Relaxed structures from a DFT study of interstitial O in a stack of monoclinic HfO2(010) between TiN(001) electrodes

They can include metastable forms and reference structures, such as a clean host or a free molecule. Learned potentials proposed many of the starting structures, and made any amorphous part.

A periodic cell (Hf56N60O113Ti60), relaxed in HSE06:
289
Lattice="10.59 0 0 3.6134 10.0883 0 0.1023 0.1834 29.9502" pbc="T T T"
Ti 3.279 1.359 0.043
N 10.038 4.479 0.025
Ti 3.885 5.833 0.018
Ti 10.362 6.571 0.009
Ti 8.635 9.088 0.03
N 6.555 9.482 0.049
N 9.388 0.237 0.097
Ti 7.352 0.656 0.066
N 5.275 1.082 0.094
Ti 9.654 2.361 0.112
Ti 5.696 3.183 0.095
Ti 12.042 4.129 0.105
Ti 8.012 4.895 0.055
N 5.934 5.304 0.063
N 12.392 6.155 0.056
Ti 6.253 7.395 0.067
N 10.688 8.656 0.102
Ti 4.449 9.809 0.099
Ti 12.67 8.245 0.213
N 7.346 0.675 2.146
N 3.239 1.503 2.085
Ti 1.19 1.925 2.116
N 9.72 2.367 2.134
Ti 7.668 2.788 2.141
N 5.609 3.196 2.114
Ti 3.545 3.638 2.084
N 1.496 4.027 2.127
Ti 10.048 4.479 2.123
N 7.979 4.881 2.118
Ti 5.924 5.302 2.136
N 3.871 5.713 2.108
N 10.345 6.559 2.139
Ti 8.288 6.981 2.146
N 6.246 7.382 2.124
Ti 4.206 7.796 2.103
N 8.592 9.073 2.132
N 4.482 9.911 2.129
Ti 9.396 0.281 2.176
Ti 5.282 1.076 2.179
Ti 12.39 6.109 2.167
N 12.706 8.238 2.157
Ti 10.615 8.646 2.195
Ti 6.564 9.471 2.159
N 9.396 0.251 4.233
N 5.291 1.09 4.238
Ti 3.228 1.524 4.229
N 1.178 1.928 4.2
Ti 9.71 2.355 4.21
N 7.659 2.775 4.24
Ti 5.61 3.216 4.174
N 3.55 3.607 4.208
Ti 1.483 4.049 4.199
N 5.918 5.287 4.227
N 8.286 6.972 4.247
Ti 6.218 7.369 4.248
N 4.17 7.808 4.223
Ti 8.607 9.052 4.246
N 6.535 9.492 4.228
Ti 4.458 9.896 4.221
Ti 7.366 0.687 4.282
N 10.028 4.457 4.252
Ti 7.982 4.863 4.263
Ti 3.863 5.708 4.261
N 12.395 6.135 4.251
Ti 10.341 6.547 4.307
Ti 12.702 8.236 4.252
N 10.648 8.663 4.261
Ti 9.416 0.262 6.307
Ti 5.272 1.129 6.284
N 3.228 1.507 6.315
Ti 1.201 1.954 6.263
N 9.706 2.351 6.321
Ti 7.626 2.788 6.325
Ti 3.545 3.593 6.312
N 1.495 4.03 6.334
Ti 5.909 5.26 6.332
N 3.854 5.702 6.339
N 6.219 7.371 6.326
Ti 4.178 7.791 6.317
N 12.701 8.24 6.337
N 8.587 9.082 6.341
Ti 6.543 9.481 6.313
N 4.483 9.909 6.305
N 7.344 0.676 6.368
N 5.587 3.191 6.363
Ti 10.024 4.443 6.396
N 7.96 4.861 6.351
Ti 12.382 6.122 6.35
N 10.337 6.553 6.357
Ti 8.282 6.947 6.364
Ti 10.615 8.66 6.352
N 1.182 1.94 8.336
Ti 8.599 9.157 8.35
Ti 4.452 9.922 8.338
Ti 7.342 0.754 8.408
N 5.288 1.082 8.407
Ti 3.216 1.534 8.364
Ti 9.761 2.249 8.367
N 7.629 2.765 8.426
N 3.503 3.588 8.427
Ti 1.51 3.971 8.383
Ti 7.887 4.753 8.385
Ti 3.87 5.682 8.386
Ti 10.37 6.61 8.359
Ti 6.162 7.355 8.354
N 4.163 7.81 8.376
Ti 12.752 8.326 8.371
N 9.41 0.256 8.456
N 5.898 5.261 8.509
N 12.386 6.175 8.521
N 8.309 6.941 8.498
N 10.611 8.686 8.531
N 6.528 9.458 8.476
Ti 5.519 3.156 8.647
N 10.015 4.431 8.565
O 3.173 1.332 10.399
O 9.869 2.217 10.435
O 8.496 8.95 10.411
O 4.472 9.895 10.385
O 12.06 4.258 10.546
O 7.967 4.931 10.531
O 3.817 5.687 10.458
O 6.355 7.315 10.454
O 12.532 8.39 10.517
O 7.634 0.64 10.57
O 5.202 3.345 10.552
O 10.392 6.665 10.657
Hf 6.377 9.492 10.733
Hf 9.978 4.106 10.763
Hf 12.573 6.345 10.843
Hf 8.308 6.891 10.766
Hf 10.47 9.077 11.068
Hf 9.672 0.27 11.177
Hf 5.657 5.237 11.297
Hf 3.194 3.024 11.417
O 5.337 6.669 12.618
O 1.65 2.718 12.667
O 9.702 4.164 12.774
O 4.161 4.3 12.776
O 12.598 6.095 12.802
O 8.552 6.702 12.822
O 3.467 9.147 12.83
O 9.047 9.329 12.807
O 6.24 9.37 12.753
O 9.358 1.377 12.912
O 4.176 1.782 12.881
O 6.763 4.26 12.874
O 11.461 8.885 12.859
Hf 4.866 8.077 13.795
Hf 10.734 2.719 13.865
Hf 5.472 3.022 13.887
Hf 9.959 7.954 13.972
Hf 3.979 0.134 14.076
Hf 8.269 5.053 14.116
Hf 2.922 5.182 14.291
Hf 12.767 9.944 14.287
O 5.658 1.213 14.875
O 9.926 6.166 14.941
O 10.828 1.038 14.973
O 4.503 6.265 15.007
O 1.529 3.823 15.209
O 6.093 8.84 15.297
O 4.229 3.749 15.366
O 9.471 3.719 15.354
O 6.857 3.777 15.357
O 3.405 8.714 15.448
O 8.704 8.829 15.365
O 11.302 8.778 15.398
O 7.298 6.257 15.588
O 8.233 1.141 15.724
O 2.954 1.187 15.652
O 12.57 6.243 15.754
Hf 6.502 0.159 16.408
Hf 5.623 5.216 16.371
Hf 10.903 5.153 16.39
Hf 4.855 10.166 16.418
Hf 2.927 2.852 16.821
Hf 8.205 2.882 16.825
Hf 7.389 7.923 16.817
Hf 12.673 7.917 16.905
O 1.214 1.83 17.492
O 6.494 1.843 17.536
O 5.676 6.897 17.52
O 10.937 6.862 17.562
O 1.705 4.26 17.936
O 4.353 4.281 17.876
O 9.639 4.267 17.878
O 3.532 9.323 17.922
O 8.818 9.32 17.882
O 6.992 4.289 17.972
O 6.191 9.314 17.955
O 11.457 9.32 18.001
O 3.849 1.845 18.327
O 9.13 1.842 18.343
O 8.304 6.866 18.31
O 3.012 6.867 18.358
Hf 5.579 2.919 19.001
Hf 10.866 2.895 18.977
Hf 4.737 7.929 19.013
Hf 10.014 7.933 19.002
Hf 9.12 0.12 19.438
Hf 2.995 5.127 19.427
Hf 8.28 5.125 19.431
Hf 7.456 10.197 19.422
O 5.562 1.177 20.127
O 10.856 1.17 20.083
O 4.717 6.188 20.105
O 9.989 6.208 20.133
O 6.866 3.747 20.494
O 1.565 3.763 20.459
O 5.999 8.823 20.461
O 11.289 8.809 20.508
O 9.503 3.746 20.553
O 4.216 3.764 20.578
O 3.356 8.815 20.559
O 8.652 8.822 20.567
O 2.917 1.152 20.92
O 7.326 6.203 20.886
O 12.668 6.201 20.931
O 8.206 1.151 20.976
Hf 6.464 0.133 21.61
Hf 1.158 0.158 21.574
Hf 5.644 5.144 21.594
Hf 10.93 5.146 21.568
Hf 2.927 2.851 22.038
Hf 7.345 7.914 21.984
Hf 12.654 7.939 22.006
Hf 8.256 2.864 22.098
O 1.192 1.865 22.698
O 5.618 6.882 22.712
O 6.506 1.798 22.842
O 10.972 6.83 22.759
O 9.639 4.337 23.035
O 3.475 9.398 23.047
O 6.971 4.244 23.119
O 1.777 4.252 23.116
O 4.351 4.277 23.119
O 6.155 9.333 23.076
O 8.764 9.344 23.107
O 11.434 9.297 23.128
O 8.29 6.863 23.435
O 3.776 1.834 23.612
O 9.301 1.833 23.567
O 2.994 6.962 23.576
Hf 4.729 8.108 24.139
Hf 10.905 3.042 24.21
Hf 9.97 7.904 24.168
Hf 5.495 2.898 24.27
Hf 3.025 5.218 24.542
Hf 8.19 5.158 24.599
Hf 7.38 10.074 24.616
Hf 12.624 10.112 24.646
O 5.217 1.247 25.542
O 11.896 4.837 25.489
O 9.389 3.792 25.645
O 6.816 3.913 25.625
O 9.629 6.355 25.602
O 4.731 6.588 25.55
O 8.584 8.725 25.613
O 11.163 8.888 25.579
O 5.882 9.069 25.619
O 0.944 1.898 25.686
O 3.32 8.89 25.679
O 7.991 1.338 25.806
O 4.167 3.996 25.752
Hf 10.011 10.145 26.642
Hf 6.023 5.433 26.912
Hf 10.538 4.877 27.038
Hf 7.909 2.871 27.235
Hf 8.482 7.268 27.236
Hf 4.601 8.171 27.176
Hf 1.144 1.846 27.673
Hf 3.707 3.767 27.801
O 8.107 5.067 27.765
O 6.43 7.36 27.777
O 3.172 1.837 27.874
O 9.864 2.811 27.921
O 5.82 3.534 27.925
O 1.627 4.043 27.922
O 4.123 5.931 27.887
O 10.361 6.65 27.966
O 8.904 9.15 28.014
O 4.488 9.995 27.969
O 7.306 1.095 28.092
N 4.255 8.001 29.811
N 1.265 2.067 29.932
N 7.784 2.98 29.929
N 3.668 3.803 29.918
N 8.401 7.154 29.92

A periodic cell (Hf56N60O112Ti60), relaxed in HSE06:
288
Lattice="10.59 0 0 3.6134 10.0883 0 0.1023 0.1834 29.9502" pbc="T T T"
Ti 3.279 1.359 0.042
N 10.037 4.48 0.025
Ti 3.885 5.834 0.017
Ti 10.361 6.571 0.009
Ti 8.635 9.088 0.029
N 6.555 9.482 0.048
N 9.388 0.237 0.096
Ti 7.352 0.657 0.065
N 5.274 1.082 0.094
Ti 9.654 2.362 0.112
Ti 5.696 3.183 0.095
Ti 12.042 4.13 0.105
Ti 8.011 4.896 0.054
N 5.934 5.305 0.063
N 12.391 6.156 0.056
Ti 6.253 7.395 0.067
N 10.688 8.656 0.102
Ti 4.448 9.81 0.099
Ti 12.669 8.245 0.213
N 7.346 0.676 2.146
N 3.239 1.504 2.085
Ti 1.189 1.927 2.117
N 9.72 2.368 2.134
Ti 7.668 2.787 2.141
N 5.609 3.197 2.114
Ti 3.545 3.639 2.084
N 1.496 4.027 2.127
Ti 10.048 4.479 2.123
N 7.979 4.881 2.118
Ti 5.924 5.303 2.136
N 3.871 5.714 2.108
N 10.345 6.559 2.139
Ti 8.288 6.982 2.146
N 6.246 7.383 2.124
Ti 4.206 7.796 2.103
N 8.592 9.074 2.132
N 4.482 9.911 2.129
Ti 9.396 0.282 2.176
Ti 5.282 1.076 2.179
Ti 12.39 6.109 2.167
N 12.706 8.238 2.157
Ti 10.614 8.647 2.195
Ti 6.564 9.471 2.159
N 9.396 0.251 4.233
N 5.291 1.09 4.238
Ti 3.228 1.524 4.23
N 1.178 1.928 4.2
Ti 9.71 2.356 4.21
N 7.659 2.776 4.24
Ti 5.611 3.216 4.174
N 3.551 3.607 4.208
Ti 1.483 4.049 4.199
N 5.918 5.287 4.227
N 8.287 6.972 4.247
Ti 6.218 7.369 4.248
N 4.17 7.808 4.223
Ti 8.607 9.053 4.246
N 6.535 9.492 4.228
Ti 4.458 9.896 4.221
Ti 7.366 0.688 4.282
N 10.028 4.457 4.252
Ti 7.982 4.863 4.264
Ti 3.863 5.709 4.261
N 12.395 6.136 4.251
Ti 10.341 6.547 4.307
Ti 12.703 8.236 4.252
N 10.648 8.663 4.261
Ti 9.416 0.262 6.308
Ti 5.272 1.13 6.284
N 3.228 1.507 6.315
Ti 1.202 1.954 6.263
N 9.706 2.351 6.321
Ti 7.627 2.789 6.326
Ti 3.546 3.593 6.312
N 1.496 4.031 6.334
Ti 5.91 5.26 6.332
N 3.854 5.702 6.339
N 6.22 7.371 6.326
Ti 4.178 7.792 6.317
N 12.701 8.24 6.337
N 8.588 9.082 6.342
Ti 6.543 9.481 6.313
N 4.483 9.909 6.305
N 7.344 0.675 6.368
N 5.588 3.191 6.364
Ti 10.024 4.443 6.396
N 7.961 4.861 6.351
Ti 12.382 6.122 6.351
N 10.338 6.553 6.357
Ti 8.283 6.947 6.364
Ti 10.615 8.659 6.353
N 1.183 1.94 8.336
Ti 4.453 9.921 8.338
Ti 7.342 0.754 8.408
N 5.289 1.082 8.408
Ti 3.216 1.534 8.364
Ti 9.762 2.249 8.367
N 7.629 2.765 8.426
N 3.504 3.588 8.427
Ti 1.511 3.971 8.384
Ti 7.887 4.753 8.385
Ti 3.872 5.682 8.386
Ti 10.37 6.61 8.359
Ti 6.163 7.356 8.354
N 4.163 7.81 8.377
Ti 12.752 8.326 8.371
Ti 8.601 9.157 8.351
N 9.41 0.256 8.458
N 5.898 5.261 8.509
N 12.387 6.174 8.522
N 8.31 6.942 8.499
N 10.612 8.686 8.531
N 6.529 9.458 8.476
Ti 5.52 3.156 8.647
N 10.016 4.431 8.565
O 3.173 1.333 10.398
O 9.869 2.217 10.436
O 8.499 8.951 10.417
O 4.473 9.894 10.384
O 12.061 4.258 10.545
O 7.967 4.931 10.532
O 3.819 5.688 10.459
O 6.357 7.317 10.453
O 12.531 8.389 10.519
O 7.635 0.637 10.574
O 5.203 3.344 10.552
O 10.392 6.662 10.655
Hf 6.379 9.494 10.735
Hf 9.979 4.107 10.763
Hf 12.575 6.344 10.843
Hf 8.308 6.891 10.768
Hf 10.474 9.072 11.071
Hf 9.674 0.271 11.175
Hf 5.659 5.235 11.297
Hf 3.195 3.024 11.417
O 5.352 6.667 12.62
O 1.652 2.719 12.668
O 9.706 4.162 12.774
O 4.164 4.301 12.775
O 12.603 6.093 12.801
O 8.557 6.701 12.823
O 3.465 9.142 12.829
O 9.037 9.325 12.827
O 6.237 9.376 12.751
O 9.361 1.373 12.914
O 4.173 1.782 12.881
O 6.767 4.253 12.872
O 11.454 8.873 12.864
Hf 4.869 8.075 13.794
Hf 10.735 2.717 13.866
Hf 5.473 3.019 13.888
Hf 9.955 7.957 13.984
Hf 3.974 0.142 14.081
Hf 8.269 5.048 14.114
Hf 2.924 5.18 14.291
Hf 12.771 9.938 14.287
O 5.657 1.215 14.874
O 9.926 6.166 14.944
O 10.829 1.035 14.976
O 4.505 6.264 15.005
O 1.529 3.822 15.21
O 6.099 8.843 15.288
O 4.229 3.749 15.367
O 9.471 3.716 15.353
O 6.856 3.771 15.358
O 3.408 8.711 15.45
O 11.307 8.774 15.397
O 8.714 8.851 15.412
O 2.946 1.195 15.643
O 7.302 6.247 15.582
O 8.237 1.132 15.729
O 12.574 6.242 15.757
Hf 6.505 0.15 16.408
Hf 5.625 5.216 16.37
Hf 10.902 5.152 16.391
Hf 4.864 10.164 16.414
Hf 2.928 2.852 16.822
Hf 8.204 2.878 16.825
Hf 7.405 7.915 16.817
Hf 12.67 7.913 16.905
O 1.223 1.821 17.501
O 6.495 1.833 17.541
O 5.673 6.894 17.524
O 10.939 6.859 17.561
O 1.703 4.257 17.936
O 4.351 4.278 17.878
O 9.637 4.266 17.877
O 3.54 9.32 17.924
O 6.247 9.317 17.942
O 6.992 4.287 17.971
O 11.426 9.324 18.003
O 3.865 1.828 18.31
O 9.133 1.837 18.34
O 8.305 6.881 18.308
O 3.011 6.867 18.359
Hf 5.581 2.919 18.998
Hf 10.864 2.893 18.977
Hf 4.74 7.92 19.013
Hf 10.013 7.947 18.987
Hf 9.119 0.119 19.441
Hf 2.99 5.126 19.428
Hf 8.281 5.133 19.433
Hf 7.454 10.199 19.427
O 5.559 1.18 20.129
O 10.851 1.169 20.086
O 4.708 6.189 20.11
O 9.971 6.209 20.142
O 1.562 3.763 20.46
O 6.865 3.75 20.493
O 5.994 8.825 20.458
O 11.291 8.816 20.51
O 9.501 3.742 20.55
O 4.213 3.762 20.576
O 3.354 8.815 20.559
O 8.651 8.824 20.551
O 2.917 1.151 20.927
O 7.316 6.208 20.878
O 12.661 6.202 20.927
O 8.205 1.155 20.973
Hf 6.465 0.134 21.605
Hf 1.154 0.158 21.575
Hf 5.641 5.142 21.594
Hf 10.923 5.151 21.563
Hf 2.924 2.854 22.04
Hf 7.344 7.915 21.979
Hf 12.651 7.94 22.004
Hf 8.255 2.865 22.097
O 1.19 1.866 22.699
O 5.619 6.882 22.711
O 6.506 1.798 22.841
O 10.972 6.83 22.761
O 9.636 4.337 23.034
O 3.473 9.399 23.048
O 6.968 4.247 23.117
O 1.774 4.253 23.118
O 4.349 4.277 23.118
O 6.154 9.332 23.073
O 8.762 9.344 23.099
O 11.432 9.298 23.129
O 8.289 6.864 23.43
O 3.774 1.835 23.613
O 9.299 1.834 23.566
O 2.994 6.962 23.574
Hf 4.728 8.107 24.137
Hf 10.902 3.043 24.209
Hf 9.968 7.906 24.165
Hf 5.494 2.898 24.269
Hf 3.023 5.219 24.542
Hf 8.188 5.159 24.597
Hf 7.378 10.074 24.613
Hf 12.623 10.113 24.645
O 5.216 1.248 25.541
O 11.896 4.842 25.491
O 4.73 6.589 25.55
O 9.388 3.794 25.645
O 6.815 3.914 25.624
O 9.627 6.357 25.6
O 8.582 8.727 25.61
O 11.161 8.889 25.579
O 5.88 9.07 25.617
O 0.941 1.901 25.686
O 3.319 8.89 25.678
O 7.99 1.339 25.806
O 4.167 3.998 25.752
Hf 10.01 10.146 26.641
Hf 6.021 5.433 26.911
Hf 10.537 4.878 27.037
Hf 7.908 2.872 27.233
Hf 8.48 7.269 27.235
Hf 4.601 8.174 27.174
Hf 1.143 1.847 27.672
Hf 3.706 3.768 27.8
O 8.105 5.069 27.764
O 6.429 7.361 27.776
O 3.171 1.837 27.875
O 9.863 2.812 27.921
O 5.82 3.535 27.925
O 1.626 4.044 27.922
O 4.122 5.931 27.887
O 10.359 6.65 27.965
O 8.903 9.151 28.013
O 4.487 9.996 27.969
O 7.305 1.096 28.092
N 4.255 8.002 29.811
N 1.265 2.068 29.932
N 7.784 2.981 29.929
N 3.667 3.803 29.918
N 8.4 7.154 29.921
